Relaxed structures: amorphous SiO2/HfO2 with an oxide layer of 50% Al and 50% Ti

Each slab has the added oxide between SiO2 below and HfO2 above. Learned potentials melted, quenched and relaxed it. DFT then relaxed only its middle, for up to 12 steps.

A slab (Al4Hf24O110Si24Ti4), relaxed in r2SCAN:
166
Lattice="10.5 0 0 0 10.5 0 0 0 30" pbc="T T F"
O 4.485 0.013 5.376
O 4.401 7.62 5.439
O 4.502 2.638 5.923
O 2.312 8.982 6.016
Si 3.951 9.093 5.975
O 3.802 5.15 6.118
Si 5.057 1.201 6.373
O 6.688 1.162 6.538
Si 4.222 6.594 6.72
O 2.048 3.235 6.751
Si 3.596 3.694 6.767
O 0.42 6.954 7.153
Si 1.615 8.083 7.226
O 8.996 0.065 7.425
O 10.227 4.294 7.376
O 4.698 9.013 7.439
O 5.656 6.439 7.462
O 2.917 7.122 7.635
O 8.428 6.353 7.652
Si 7.608 0.792 7.854
O 4.47 0.941 7.891
Si 0.862 3.185 7.851
Si 9.959 5.845 7.892
O 0.477 1.61 8.034
O 0.916 9.347 8.027
Si 10.395 0.1 8.288
O 4.059 3.789 8.314
Si 6.963 6.134 8.354
O 6.933 4.547 8.645
Si 5.059 10.08 8.587
O 8.03 2.126 8.726
O 6.671 10.283 8.753
O 1.39 3.783 9.278
O 10.16 5.749 9.493
Si 7.273 3.276 9.622
Si 4.272 3.262 9.828
O 6.75 6.896 9.771
O 4.264 9.714 9.891
O 10.073 10.481 9.89
O 5.803 2.739 10.03
Si 0.751 4.864 10.316
O 8.81 8.26 10.387
O 3.414 1.995 10.45
O 3.947 4.488 10.845
Si 7.351 7.849 10.905
Si 9.99 9.242 10.919
O 8.133 3.557 10.992
O 1.705 6.004 10.966
O 0.961 8.538 11.038
O 6.425 9.106 11.219
Si 4.868 9.487 11.368
O 0.119 4.072 11.552
Si 1.094 7.169 11.904
Si 3.766 1.548 11.973
O 3.919 8.411 12.012
O 4.909 0.418 12.116
Si 9.302 3.342 12.146
O 9.686 1.794 12.373
O 10.087 6.855 12.412
O 7.338 7.151 12.437
Si 4.124 4.398 12.472
O 9.543 9.524 12.461
O 5.558 5.142 12.705
O 2.481 0.901 12.752
O 4.329 2.814 12.794
O 1.917 7.207 13.344
O 2.908 4.886 13.374
Si 6.196 6.385 13.473
Al 3.531 8.022 13.636
O 9.087 3.959 13.659
Hf 9.832 0.475 13.8
Hf 9.009 7.394 13.959
O 5.026 7.26 14.106
Si 2.578 0.407 14.307
Al 1.678 5.611 14.398
O 3.02 9.413 14.54
O 7.395 6.061 14.556
O 8.276 1.112 14.718
O 10.342 6.119 14.841
O 1.094 0.858 14.907
O 6.083 3.573 14.947
O 9.187 9.138 14.987
O 1.026 3.858 15.149
O 3.511 1.437 15.192
Ti 9.746 4.414 15.376
Ti 5.105 2.538 15.937
O 2.475 6.218 15.865
O 6.562 8.827 15.884
O 3.71 3.807 16.061
Hf 7.765 10.361 16.102
Hf 2.092 2.517 16.25
Ti 6.848 4.701 16.271
O 8.298 3.607 16.4
O 5.962 0.906 16.561
O 5.163 5.907 16.603
O 7.749 6.261 16.996
Ti 3.426 5.479 17.078
O 10.104 4.908 17.268
Hf 6.222 7.584 17.328
O 6.003 3.434 17.478
O 0.708 1.948 17.604
O 8.576 0.673 17.769
O 3.738 1.67 17.921
O 2.298 3.983 17.912
O 0.118 7.335 17.999
Al 5.093 0.508 18.086
O 1.236 9.579 18.109
O 2.846 7.349 18.516
O 7.789 8.216 18.529
O 5.295 9.273 18.466
Hf 7.588 2.656 18.703
Hf 0.38 3.798 18.672
Hf 9.029 6.443 18.663
Si 1.354 8.062 18.728
Hf 10.453 0.396 18.773
O 7.741 4.75 19.096
O 5.447 6.638 19.052
Al 3.271 2.811 19.216
O 6.383 0.939 19.265
O 9.527 2.422 19.632
O 4.012 4.341 19.869
O 10.344 5.266 19.878
Hf 7.186 9.625 19.886
Hf 4.229 8.079 20.037
Hf 5.92 5.029 20.124
O 1.662 3.123 20.166
O 9.136 9.94 20.152
O 6.495 3.092 20.32
O 1.113 8.092 20.342
O 1.021 0.523 20.48
O 3.893 1.967 20.712
O 9.021 7.196 20.879
O 3.691 9.762 20.885
O 6.303 8.236 20.965
Hf 0.219 2.08 21.522
O 3.862 6.923 21.543
Hf 2.948 3.835 21.705
Hf 10.297 9.032 21.73
Hf 5.614 1.9 21.783
O 6.4 5.684 21.899
Hf 10.329 5.691 21.863
O 6.417 0.014 21.984
O 1.872 5.385 22.129
Hf 2.776 0.293 22.364
O 9.966 3.718 22.41
Hf 7.638 7.337 22.445
O 9.924 0.55 22.506
O 2.024 2.222 22.536
O 4.658 3.845 22.638
O 7.446 2.425 22.702
O 1.49 9.349 22.667
O 0.404 7.259 22.915
Hf 2.495 7.417 22.919
O 8.58 9.016 23.062
O 4.492 1.036 23.188
O 8.702 5.759 23.151
Hf 8.214 0.674 23.622
O 3.612 9.15 23.619
Hf 5.532 9.601 23.601
Hf 5.299 5.559 23.661
Hf 8.338 3.801 23.836
O 6.097 7.629 23.771
O 3.545 6.29 24.163
O 6.684 4.56 24.635
O 8.937 2.146 24.741
O 6.772 10.482 24.791

A slab (Al4Hf24O110Si24Ti4), relaxed in r2SCAN:
166
Lattice="10.5 0 0 0 10.5 0 0 0 29" pbc="T T F"
O 0.985 2.749 5.377
O 1.237 5.369 5.503
O 4.037 5.784 5.575
O 2.299 7.861 5.729
O 2.121 0.061 5.751
O 10.129 0.573 5.752
O 9.185 4.072 5.959
Si 1.067 1.28 6.086
O 7.373 2.01 6.139
Si 0.334 4.105 6.074
O 6.572 4.59 6.062
Si 2.515 6.272 6.051
O 6.233 7.219 6.122
O 8.583 8.67 6.056
Si 5.492 5.781 6.388
Si 7.741 3.559 6.59
Si 1.964 9.177 6.626
O 6.373 9.893 6.596
Si 9.562 9.841 6.664
Si 7.108 8.425 6.755
Si 7.122 0.737 7.154
O 0.416 9.106 7.176
O 8.574 0.166 7.681
O 1.441 1.63 7.655
O 0.587 4.054 7.675
O 2.531 6.176 7.669
O 5.068 5.57 7.949
O 2.905 9.26 7.952
O 7.752 3.458 8.246
O 3.155 3.699 8.219
O 7.347 8.009 8.315
O 6.284 1.317 8.41
Si 1.657 3.068 8.391
Si 3.575 5.255 8.503
Si 7.178 2.364 9.327
O 5.258 9.458 9.339
Si 3.61 9.47 9.379
Si 6.719 8.72 9.674
O 1.159 2.834 9.907
O 8.47 1.671 10.018
O 2.87 0.231 10.135
O 3.503 5.479 10.113
O 7.952 9.643 10.221
O 3.147 8.184 10.257
O 0.867 5.427 10.442
O 6.208 2.936 10.49
O 0.152 0.199 10.597
Si 8.999 0.309 10.752
O 6.324 7.613 10.795
Si 0.733 3.893 11.022
Si 2.32 5.605 11.203
Si 1.664 0.297 11.28
O 9.846 3.58 11.729
Si 2.96 8.293 11.868
O 2.033 4.16 12.044
Si 6.103 2.756 12.11
O 1.879 9.437 12.197
O 8.793 0.412 12.328
O 1.996 1.551 12.266
O 2.441 6.796 12.253
Si 5.752 7.63 12.318
O 4.427 8.579 12.479
O 6.209 1.25 12.652
O 4.787 3.491 12.701
O 7.425 3.535 12.728
O 5.396 6.193 12.887
Si 8.918 3.979 12.974
O 6.919 8.366 13.183
O 9.036 5.521 13.534
Ti 2.723 2.66 13.645
Hf 7.595 0.448 13.847
Al 4.778 4.89 13.804
O 9.638 3.401 14.391
O 3.11 4.552 14.395
O 9.053 8.736 14.456
O 4.039 1.859 14.668
Si 7.554 8.194 14.68
O 9.333 0.879 14.85
O 1.632 2.053 14.943
Si 9.604 5.025 15.011
O 2.759 7.317 15.107
O 7.097 1.992 15.307
O 5.683 4.606 15.3
O 6.851 9.595 15.31
O 0.52 5.52 15.418
Al 2.263 5.667 15.518
O 7.264 6.892 15.489
O 4.027 10.084 15.76
Hf 10.117 9.707 15.874
O 1.596 9.88 15.891
Ti 2.77 0.998 16.039
O 8.478 4.622 16.124
Hf 8.863 2.331 16.173
Hf 5.3 2.735 16.193
Al 6.867 5.427 16.381
Ti 3.112 8.495 16.358
Al 5.66 9.817 16.603
O 3.384 2.697 16.986
O 4.946 8.204 16.999
O 9.662 8.294 17.123
O 9.373 0.557 17.228
O 5.53 1 17.247
O 2.751 5.606 17.167
O 6.369 3.601 17.62
O 2.489 0.68 17.982
O 6.375 6.09 17.968
O 9.62 2.873 18.086
O 2.492 8.24 18.105
O 6.797 9.579 18.122
O 9.603 5.809 18.343
Hf 5.896 7.914 18.838
Hf 2.707 2.754 18.922
Hf 2.596 5.944 19.049
Hf 9.73 7.75 18.969
Hf 5.95 0.581 19.219
Hf 9.751 0.946 19.153
O 1.324 4.27 19.219
O 4.01 4.284 19.301
Ti 9.691 4.385 19.294
Hf 6.051 4.652 19.328
O 0.295 9.638 19.261
Hf 2.427 9.794 19.362
O 4.552 9.545 19.472
O 7.824 1.334 19.701
O 4.368 1.768 19.748
O 4.428 6.814 19.733
O 7.834 7.56 19.713
O 0.999 1.722 19.77
O 7.935 4.205 19.814
O 0.958 7.021 19.783
O 6.134 0.386 21.349
O 9.635 0.386 21.345
O 6.133 5.64 21.349
O 2.625 0.383 21.351
O 2.623 5.635 21.353
O 9.63 5.639 21.355
O 6.131 2.911 21.541
O 9.629 2.913 21.543
O 2.638 8.16 21.548
O 6.137 8.163 21.54
O 9.64 8.161 21.548
O 2.628 2.907 21.551
Hf 0.877 1.793 21.834
Hf 4.381 1.795 21.837
Hf 7.882 1.795 21.83
Hf 0.887 7.043 21.841
Hf 4.387 7.046 21.835
Hf 7.887 7.046 21.835
Hf 2.629 4.378 22.936
Hf 6.132 4.38 22.93
Hf 9.629 4.379 22.936
Hf 2.638 9.629 22.937
Hf 6.14 9.628 22.931
Hf 9.64 9.631 22.932
O 0.881 0.417 23.306
O 4.383 0.419 23.305
O 7.891 0.419 23.3
O 0.881 5.668 23.313
O 4.379 5.67 23.302
O 7.878 5.671 23.308
O 0.875 3.226 23.363
O 4.383 3.23 23.361
O 7.879 3.229 23.359
O 0.892 8.476 23.368
O 4.393 8.478 23.363
O 7.886 8.479 23.361

A slab (Al4Hf24O110Si24Ti4), relaxed in r2SCAN:
166
Lattice="10.5 0 0 0 10.5 0 0 0 29" pbc="T T F"
O 3.092 10.142 5.446
O 5.09 1.649 5.463
O 2.459 2.173 5.479
O 7.808 2.2 5.728
O 2.63 7.328 5.753
Si 3.602 1.123 5.948
O 10.441 2.784 6.043
O 6.095 4.151 5.989
O 2.141 4.635 6.136
O 9.418 0.23 6.206
Si 6.279 2.517 6.18
O 0.182 6.115 6.198
Si 3.26 8.761 6.296
Si 1.507 3.139 6.375
Si 9.194 1.832 6.504
Si 1.749 6.162 6.529
O 4.846 8.746 6.519
O 8.343 5.433 6.635
O 9.32 8.074 6.763
O 6.265 6.781 6.935
Si 6.777 5.261 6.98
Si 9.443 6.507 7.134
O 7.219 9.412 7.058
Si 8.832 9.543 7.159
Si 6.088 8.315 7.425
O 3.617 1.126 7.579
O 6.202 2.205 7.779
O 2.619 8.9 7.774
O 1.699 2.822 7.97
O 8.988 1.961 8.129
O 1.749 6.509 8.136
O 6.53 4.688 8.48
Si 3.077 2.262 8.606
O 4.138 3.494 8.706
O 9.324 9.931 8.658
O 9.465 6.393 8.766
Si 2.61 7.685 8.848
Si 5.746 3.326 8.857
O 5.972 8.357 9.058
Si 9.642 0.928 9.241
O 3.969 6.852 9.162
O 0.725 0.691 9.567
O 3.038 1.639 10.079
Si 5.033 7.592 10.127
O 1.933 8.356 10.12
Si 9.628 5.849 10.286
O 6.089 2.775 10.361
O 9.955 4.246 10.359
O 9.148 1.682 10.613
Si 1.716 1.083 10.796
O 5.726 6.364 10.841
O 8.287 6.219 11.087
O 0.26 6.65 11.121
O 4.256 8.58 11.189
Si 10.008 2.915 11.291
Si 2.658 8.814 11.484
O 0.997 2.311 11.574
O 2.19 10.35 11.749
Si 6.905 5.961 11.841
Si 6.151 2.943 11.978
O 6.801 4.406 12.225
Si 0.745 6.871 12.643
O 2.064 7.839 12.643
O 4.724 2.845 12.713
O 9.425 3.285 12.748
O 7.186 1.966 12.828
O 1.024 5.381 13.208
O 6.661 6.778 13.189
O 10.118 7.564 13.615
Si 8.489 2.398 13.713
O 4.736 10.003 14.117
O 9.372 1.162 14.345
Al 4.31 3.439 14.278
O 2.654 3.776 14.521
Si 1.473 4.833 14.664
Al 6.394 5.965 14.676
O 7.773 8.985 14.763
O 1.963 0.952 14.874
O 8.065 3.275 15.045
O 5.592 4.436 14.952
Ti 3.727 0.519 15.115
Ti 9.14 7.71 15.112
O 8.056 6.066 15.302
O 0.206 3.94 15.381
Al 8.543 0.108 15.538
O 1.873 6.112 15.536
O 4.576 2.177 15.591
Hf 5.949 9.14 15.622
O 6.871 0.686 15.694
O 5.417 7.06 15.686
Hf 0.643 1.87 15.991
O 9.688 9.343 16.161
Hf 6.535 2.707 16.286
Ti 9.159 4.901 16.377
O 9.989 6.738 16.457
O 4.172 9.943 16.539
O 9.288 1.32 16.952
Ti 4.485 6.112 17.14
O 1.376 0.226 17.372
O 6.783 8.692 17.43
O 1.605 2.676 17.538
O 5.371 4.042 17.527
O 7.841 4.206 17.461
O 3.042 4.977 17.497
Hf 1.413 6.454 17.484
O 3.398 7.503 17.488
Al 0.044 9.573 17.651
O 10.389 4.931 17.852
O 1.164 8.337 18.035
O 6.615 1.562 18.065
Hf 3.599 3.142 18.201
Hf 3.057 9.415 18.195
O 3.655 1.117 18.495
O 5.396 6.378 18.68
Hf 8.553 1.316 18.94
O 10.004 10.405 19.108
Hf 1.254 1.195 19.273
Hf 6.516 4.532 19.285
Hf 6.474 8.162 19.273
O 4.818 9.408 19.313
O 10.141 2.486 19.47
O 1.702 5.976 19.494
Hf 5.443 0.95 19.578
Hf 0.633 4.312 19.56
O 4.947 3.02 19.734
O 7.327 10.166 19.822
O 2.229 3.042 19.873
O 7.64 2.958 19.938
O 7.501 6.356 19.872
O 2.219 10.046 19.917
O 0.986 1.173 21.518
O 6.236 1.168 21.53
O 0.981 4.668 21.519
O 6.231 4.663 21.532
O 0.983 8.17 21.52
O 6.233 8.159 21.532
O 3.515 1.167 21.714
O 8.764 1.166 21.724
O 3.511 4.672 21.716
O 8.758 4.663 21.732
O 3.513 8.17 21.716
O 8.761 8.165 21.727
Hf 2.398 2.919 21.997
Hf 7.647 2.913 22.019
Hf 2.397 6.42 22
Hf 7.647 6.414 22.018
Hf 2.398 9.92 22
Hf 7.65 9.915 22.014
Hf 4.981 1.166 23.111
Hf 10.239 1.167 23.109
Hf 4.98 4.667 23.112
Hf 10.239 4.664 23.111
Hf 4.98 8.166 23.112
Hf 10.237 8.166 23.11
O 1.034 2.919 23.476
O 3.834 2.918 23.527
O 6.277 2.913 23.491
O 9.091 2.913 23.544
O 1.033 6.417 23.477
O 3.834 6.42 23.532
O 6.278 6.412 23.491
O 9.093 6.417 23.54
O 1.032 9.921 23.475
O 3.834 9.918 23.535
O 6.276 9.915 23.481
O 9.091 9.917 23.54

A slab (Al4Hf24O110Si24Ti4), relaxed in r2SCAN:
166
Lattice="10.5 0 0 0 10.5 0 0 0 29" pbc="T T F"
O 4.387 8.602 5.407
O 2.157 7.042 5.547
O 7.006 9.18 5.572
O 1.742 9.541 5.625
O 4.971 0.527 5.817
O 9.665 8.575 5.834
Si 2.89 8.423 5.982
Si 5.517 9.542 6.124
O 10.315 5.756 6.227
O 5.868 2.868 6.261
O 2.182 4.626 6.286
O 7.888 6.806 6.33
O 10.125 0.453 6.354
O 8.047 4.34 6.431
Si 8.16 8.385 6.406
Si 0.329 9.527 6.444
Si 1.388 6 6.524
O 3.144 2.26 6.57
Si 4.702 1.822 6.728
O 0.4 2.81 6.745
Si 8.85 5.644 6.895
Si 1.938 3.24 7.049
Si 7.188 3.207 7.153
Si 9.874 1.693 7.326
O 8.286 2.009 7.309
O 3.113 8.473 7.599
O 5.635 9.435 7.737
O 8.072 8.752 8
O 0.643 9.047 7.982
O 1.496 6.551 8.056
O 4.987 1.571 8.321
O 8.966 5.626 8.519
Si 1.843 8.073 8.523
O 1.97 3.516 8.634
O 6.578 3.609 8.623
O 10.328 1.296 8.811
Si 6.776 9.222 8.864
Si 5.449 2.709 9.402
O 7.187 0.092 9.627
O 4.254 3.665 9.889
Si 8.432 5.644 10.047
O 6.057 8.376 9.985
Si 2.66 3.551 10.054
O 2.134 7.762 10.114
Si 0.657 1.502 10.242
O 6.878 6.037 10.165
O 2.224 2.013 10.491
O 4.338 6.469 10.638
O 2.199 4.974 10.714
O 5.893 1.993 10.77
O 8.414 4.226 10.807
O 9.403 6.671 10.849
Si 5.814 7.035 10.838
O 0.5 0.095 11.019
Si 6.972 0.819 11.047
O 10.492 2.783 10.953
Si 2.771 6.493 10.982
O 8.277 1.632 11.534
Si 9.075 3.045 11.63
O 8.646 9.423 11.598
Si 10.111 9.838 12.146
O 6.109 7.503 12.343
O 6.382 10.386 12.277
Si 9.87 6.998 12.369
O 0.255 8.364 12.485
Al 7.372 8.706 12.523
O 2.574 6.665 12.603
O 0.207 5.734 12.92
O 9.25 3.275 13.214
O 8.492 7.224 13.23
O 10 0.299 13.463
O 2.378 4.137 13.54
Si 1.704 5.647 13.556
Ti 6.221 0.04 14.242
Ti 9.123 1.754 14.21
O 7.341 9.129 14.3
O 4.585 9.476 14.306
O 7.327 1.482 14.439
O 3.078 1.343 14.659
Ti 3.305 3.078 14.71
O 4.308 6.153 14.885
Ti 7.64 7.241 14.966
O 6.932 5.544 15.119
O 1.513 6.027 15.13
Al 4.395 7.893 15.109
O 5.056 3.627 15.381
Si 5.419 5.241 15.633
Al 3.678 10.43 15.617
O 9.694 2.248 15.801
O 5.372 0.71 15.877
O 9.053 7.389 15.975
O 5.979 7.816 16.027
O 2.974 8.655 15.957
O 2.364 3.433 16.237
Al 1.572 4.978 16.473
Hf 6.036 2.149 17.134
O 5.329 5.539 17.271
O 3.292 0.409 17.358
O 7.786 1.175 17.437
O 0.207 4.345 17.423
O 7.501 3.658 17.607
O 0.534 9.282 17.584
Hf 9.308 2.531 17.717
Hf 2.17 7.991 17.743
O 2.485 5.854 17.834
O 7.58 9.073 17.764
O 0.658 1.614 17.913
O 4.348 3.106 17.917
Hf 9.347 8.047 17.853
Hf 2.538 2.182 18.046
Hf 6.079 7.623 18.099
O 4.146 8.323 18.178
O 7.992 6.61 18.416
O 0.385 6.93 18.637
O 5.676 0.935 18.797
Hf 4.294 4.835 19.012
Hf 7.562 0.009 19.16
Hf 7.418 4.897 19.218
Hf 0.641 5.077 19.211
Hf 4.093 10.142 19.204
Hf 0.54 0.044 19.255
O 9.276 1.175 19.422
O 2.329 3.873 19.549
O 9.355 4.041 19.597
O 5.71 6.225 19.554
O 2.215 8.973 19.594
O 2.474 1.007 19.659
O 5.929 9.077 19.717
O 9.356 9.132 19.67
O 5.848 3.718 19.756
O 0.583 4.964 21.332
O 4.084 4.965 21.333
O 7.586 4.961 21.333
O 0.592 10.215 21.328
O 4.09 10.21 21.328
O 7.585 10.213 21.331
O 0.584 2.439 21.526
O 4.087 2.437 21.519
O 7.582 2.436 21.524
O 0.581 7.687 21.527
O 4.085 7.685 21.529
O 7.589 7.683 21.521
Hf 2.335 3.554 21.812
Hf 5.833 3.556 21.814
Hf 9.333 3.554 21.814
Hf 2.334 8.801 21.811
Hf 5.837 8.802 21.813
Hf 9.334 8.803 21.812
Hf 0.586 0.966 22.912
Hf 4.087 0.966 22.91
Hf 7.583 0.968 22.915
Hf 0.58 6.216 22.917
Hf 4.081 6.215 22.919
Hf 7.585 6.217 22.916
O 2.338 2.112 23.335
O 5.832 2.117 23.342
O 9.332 2.116 23.341
O 2.332 4.92 23.288
O 5.831 4.923 23.289
O 9.332 4.924 23.288
O 2.328 7.362 23.341
O 5.837 7.365 23.34
O 9.33 7.368 23.347
O 2.339 10.17 23.283
O 5.838 10.173 23.285
O 9.338 10.176 23.28

A slab (Al4Hf24O110Si24Ti4), relaxed in r2SCAN:
166
Lattice="10.5 0 0 0 10.5 0 0 0 29" pbc="T T F"
O 1.002 2.716 5.399
O 2.278 7.878 5.421
O 2.104 0.169 5.462
O 9.487 4.816 5.516
O 1.642 5.239 5.528
O 3.65 2.209 5.664
O 10.461 9.365 5.723
Si 0.465 4.179 5.941
Si 2.14 1.703 6.014
Si 1.547 9.244 6.003
O 4.192 6.049 6.106
Si 2.596 6.413 6.126
O 9.032 7.354 6.107
O 7.857 9.764 6.07
O 6.905 5.936 6.164
O 5.622 3.816 6.263
O 6.033 1.217 6.436
Si 8.516 5.862 6.377
Si 9.152 8.893 6.535
Si 4.952 2.414 6.612
Si 5.515 5.344 6.779
Si 6.982 0.121 7.138
O 0.287 3.91 7.531
O 2.01 1.713 7.65
O 1.738 9.137 7.606
O 2.138 6.531 7.681
O 8.753 5.523 7.941
O 6.092 9.52 7.968
O 8.085 0.843 8.121
O 4.447 2.524 8.162
O 9.304 9.105 8.171
O 5.449 5.414 8.415
O 3.814 0.083 8.53
Si 2.284 7.912 8.503
Si 9.769 4.477 8.632
Si 3.244 1.565 8.692
O 3.886 8.082 8.752
Si 4.805 9.402 8.939
Si 8.89 10.355 9.178
O 8.979 3.33 9.523
O 1.41 7.846 9.823
O 10.224 0.296 10.039
O 0.06 5.03 9.958
Si 5.423 5.626 10.039
O 2.89 1.798 10.225
O 7.799 10.133 10.392
O 4.011 6.357 10.518
O 5.198 9.43 10.47
O 6.678 6.444 10.602
Si 9.604 4.031 10.891
O 5.157 4.221 10.906
O 9.64 7.236 11.16
Si 0.662 7.661 11.239
Si 0.104 0.07 11.633
Al 8.126 6.471 11.622
Si 2.878 1.433 11.797
O 8.515 4.771 11.777
Si 7.621 0.091 11.947
O 10.468 3.115 11.888
Si 3.439 6.769 11.941
O 0.708 9.115 11.946
Si 4.929 9.488 12.039
O 1.361 0.99 12.137
O 1.825 6.803 12.103
O 3.934 0.269 12.279
O 6.944 1.546 12.271
Si 4.537 3.961 12.373
O 9.183 0.197 12.481
O 3.365 2.844 12.483
O 4.164 8.11 12.532
O 6.455 9.62 12.628
O 3.822 5.44 12.971
O 7.953 6.957 13.311
O 5.713 3.586 13.409
Si 6.84 2.409 13.654
Ti 10.035 3.327 13.657
O 8.324 2.964 13.939
O 10.142 5.003 14.262
Ti 8.604 6.011 14.644
O 0.478 2.144 14.691
Ti 2.935 5.823 14.875
O 6.46 1.64 15.015
O 7.241 5.065 15.362
O 2.447 4.233 15.452
O 1.924 7.168 15.455
O 4.462 6.191 15.784
O 1.876 10.195 15.804
Ti 0.617 0.965 16.016
O 9.281 6.965 16.063
Al 5.753 5.012 16.156
Al 1.811 8.595 16.432
O 9.702 0.005 16.48
O 4.952 3.416 16.48
Al 6.317 2.237 16.625
Hf 3.059 3.347 17.171
O 0.933 2.109 17.564
O 7.353 3.173 17.744
O 3.114 8.538 17.692
O 6.029 0.941 17.78
O 3.327 1.393 17.774
O 5.892 5.543 17.812
O 0.59 8.452 17.793
O 3.128 5.241 17.91
Hf 9.8 6.677 17.881
O 0.473 4.927 17.954
O 5.598 8.548 17.956
Hf 4.399 6.833 18.194
Hf 4.404 10.266 18.274
Hf 9.463 10.005 18.407
O 9.015 1.469 18.517
Hf 9.476 3.427 18.509
O 8.52 8.138 18.573
O 8.551 5.351 18.669
O 2.799 3.297 19.332
Hf 1.825 1.563 19.425
Hf 7.128 1.629 19.486
Hf 6.784 4.734 19.466
Hf 1.782 5.101 19.508
Hf 1.795 8.498 19.537
Hf 6.823 8.578 19.542
O 3.015 6.882 19.747
O 2.875 10.258 19.673
O 0.377 10.229 19.837
O 7.96 10.23 19.774
O 5.632 3.156 19.947
O 5.76 6.736 19.939
O 0.423 6.815 19.892
O 0.394 3.231 19.986
O 5.484 10.206 19.977
O 8.213 3.298 20.094
O 1.52 1.503 21.616
O 6.767 1.499 21.604
O 1.523 5 21.622
O 6.77 5.006 21.606
O 1.52 8.496 21.615
O 6.768 8.498 21.61
O 4.24 1.491 21.804
O 9.496 1.501 21.805
O 4.245 4.994 21.813
O 9.497 4.998 21.81
O 4.244 8.492 21.81
O 9.495 8.499 21.804
Hf 0.113 3.249 22.104
Hf 5.356 3.243 22.088
Hf 0.114 6.749 22.101
Hf 5.362 6.744 22.098
Hf 0.111 10.248 22.095
Hf 5.358 10.244 22.093
Hf 2.776 1.491 23.201
Hf 8.023 1.498 23.189
Hf 2.779 4.991 23.206
Hf 8.024 4.998 23.192
Hf 2.776 8.49 23.201
Hf 8.026 8.498 23.192
O 1.484 3.243 23.579
O 3.928 3.238 23.623
O 9.171 3.247 23.625
O 6.731 3.25 23.555
O 3.928 6.74 23.628
O 6.733 6.749 23.572
O 1.484 6.75 23.578
O 9.173 6.75 23.619
O 1.484 10.248 23.567
O 3.927 10.241 23.626
O 9.173 10.248 23.618
O 6.732 10.254 23.562
